Relaxed structures: BiTeI on Bi2Te3

In the stack, the two sheets are strained by up to about 3% to share a cell.

The stack (Bi21I7Te28), relaxed in r2SCAN+rVV10:
56
Lattice="11.5436 0 0 -5.7718 9.9971 0 0 0 29.0169" pbc="T T F"
Te 0 0 6.997
Te 7.421 1.427 6.997
Te 3.298 2.857 6.997
Te -0.824 4.284 6.997
Te 6.597 5.713 6.997
Te 2.474 7.141 6.997
Te -1.65 8.569 6.997
Bi 4.949 0.953 8.719
Bi 0.824 2.381 8.717
Bi 8.244 3.808 8.719
Bi 4.123 5.235 8.718
Bi 0 6.665 8.718
Bi -4.122 8.092 8.716
Bi 3.298 9.522 8.717
Te 2.473 0.477 10.778
Te 9.895 1.903 10.776
Te 5.772 3.333 10.772
Te 1.649 4.761 10.776
Te -2.473 6.188 10.776
Te 4.948 7.617 10.778
Te 0.823 9.045 10.775
Bi 7.422 1.428 12.841
Bi 3.298 2.854 12.838
Bi -0.827 4.281 12.831
Bi 6.596 5.715 12.839
Bi 2.478 7.143 12.831
Bi -1.653 8.572 12.835
Bi -5.771 9.996 12.838
Te -0.006 6.661 14.532
Te 4.944 0.953 14.568
Te 0.838 2.379 14.558
Te 8.247 3.799 14.565
Te 4.127 5.247 14.558
Te -4.127 8.087 14.57
Te 3.292 9.529 14.565
I 6.913 1.123 18.218
I -0.529 2.553 18.231
I 3.603 3.966 18.231
I 7.728 5.415 18.223
I 4.439 8.254 18.221
I -2.985 9.697 18.217
I 0.317 6.838 18.259
Bi 0.31 0.169 20.309
Bi 4.43 1.6 20.304
Bi 8.557 3.023 20.305
Bi 1.135 4.455 20.313
Bi 5.26 5.885 20.307
Bi -2.164 7.311 20.311
Bi 1.957 8.737 20.31
Te 9.382 0.648 22.015
Te 1.959 2.072 22.015
Te 6.081 3.503 22.015
Te -1.34 4.932 22.015
Te 2.783 6.358 22.016
Te 6.905 7.787 22.014
Te -0.513 9.214 22.015
